Relaxed surfaces of IV2Te3Bi (P3m1)

Miller indices refer to the conventional cell with roughly a = 4.2 Å, c = 13.5 Å. A slab's termination, or an adsorbate's site, needn't be the most stable one. Unless it was free, the lattice is the bulk crystal's, which may come from another functional.

A (0001) slab (1 Bi, 1 I, 3 Te and 2 V atoms), relaxed in r2SCAN+D4 with the first 3 atoms held:
7
Lattice="4.2253 0 0 -2.1126 3.6592 0 0 0 24.5368" pbc="T T F"
Te 2.113 1.22 10.31
V 0 0 11.786
Te 0 2.439 13.285
I 0 2.439 7.279
V 0 0 8.836
Bi 2.113 1.22 15.488
Te 0 0 17.239

A (11-20) slab (6 Bi, 6 I, 18 Te and 12 V atoms), relaxed in r2SCAN+D4 with the first 14 atoms held:
42
Lattice="7.3184 0 0 0 13.419 0 0 0 25.1232" pbc="T T F"
I 6.099 1.709 11.505
V 3.659 3.276 11.505
Te 1.22 4.739 11.505
V 3.659 6.215 11.505
Te 6.099 7.714 11.505
Bi 1.22 9.926 11.505
Te 3.659 11.686 11.505
I 2.439 1.709 13.618
V 0 3.276 13.618
Te 4.879 4.739 13.618
V 0 6.215 13.618
Te 2.439 7.714 13.618
Bi 4.879 9.926 13.618
Te 0 11.686 13.618
Te 3.747 11.477 7.032
Te 1.348 4.626 7.196
Te 5.979 7.602 7.233
Bi 1.441 9.82 7.242
I 5.95 1.708 7.341
V 3.659 6.134 7.533
V 3.612 3.1 7.686
Bi 4.949 9.799 9.1
Te 0.064 11.526 9.159
V 7.313 6.153 9.282
Te 2.299 7.698 9.291
V 0.023 3.241 9.366
Te 4.907 4.708 9.486
I 2.346 1.574 9.57
I 6.005 1.574 15.553
Te 1.248 4.708 15.638
V 3.682 3.241 15.757
V 3.653 6.153 15.841
Te 5.958 7.698 15.832
Bi 1.289 9.799 16.024
Te 3.723 11.526 15.964
V 7.271 3.1 17.437
V 0 6.134 17.59
I 2.291 1.708 17.782
Te 5.008 4.626 17.927
Te 2.32 7.602 17.89
Bi 5.101 9.82 17.881
Te 0.088 11.477 18.092

A (10-15) slab (5 Bi, 5 I, 15 Te and 10 V atoms), relaxed in r2SCAN+D4 with the first 22 atoms held:
35
Lattice="4.2253 0 0 2.1126 22.6895 0 0 0 30.5401" pbc="T T F"
I 4.225 16.815 11.608
Te 2.113 3.579 12.122
V 2.113 18.726 12.151
V 2.113 0.725 12.357
Bi 2.113 6.854 12.463
Te 4.225 20.575 12.609
I 2.113 13.865 13.772
Te 4.225 0.628 14.287
V 4.225 15.775 14.315
V 2.113 20.464 14.521
Bi 4.225 3.903 14.627
Te 4.225 6.911 14.604
Te 2.113 17.624 14.773
I 4.225 10.914 15.936
V 2.113 12.824 16.479
Te 4.225 20.367 16.451
V 4.225 17.513 16.685
Bi 2.113 0.953 16.792
Te 2.113 3.961 16.768
Te 4.225 14.673 16.937
Te 2.113 17.416 18.615
Te 4.225 1.01 18.932
I 2.113 0.041 7.29
V 4.225 1.9 7.998
Te 2.113 3.802 8.297
I 2.113 19.748 9.431
V 4.225 21.628 9.996
V 4.225 3.526 10.151
Te 4.225 0.773 10.506
V 2.113 14.727 18.939
Bi 2.113 20.63 19.138
Te 4.225 14.24 20.522
Te 4.225 20.59 21.212
Bi 4.225 17.385 21.43
Te 2.113 17.309 23.4

A (01-13) slab (4 Bi, 4 I, 12 Te and 8 V atoms), relaxed in r2SCAN+D4 with the first 11 atoms held:
28
Lattice="4.2253 0 0 -2.1126 17.3372 0 0 0 27.4857" pbc="T T F"
I 2.113 17.115 11.709
V 0 2.536 12.605
Te 0 13.679 12.944
Bi 2.113 11.544 13.115
Te 0 5.213 13.567
V 2.113 7.128 13.576
Te 0 9.06 13.571
I 2.113 2.095 14.541
V 2.113 4.853 15.437
Te 2.113 15.996 15.777
Bi 0 13.861 15.947
Te 0 8.855 7.271
Bi 2.113 6.691 7.613
Te 0 0.478 7.906
Te 0 4.292 7.852
V 2.113 2.368 8.077
V 2.113 0.332 9.803
Te 2.113 11.404 9.983
Bi 0 9.338 10.202
Te 2.113 6.666 10.582
V 0 4.754 10.713
Te 2.113 2.91 10.789
V 0 9.439 16.304
Te 2.113 11.251 16.322
Te 2.113 7.519 16.355
I 0 4.371 17.34
V 0 7.033 18.217
I 2.113 7.038 20.05
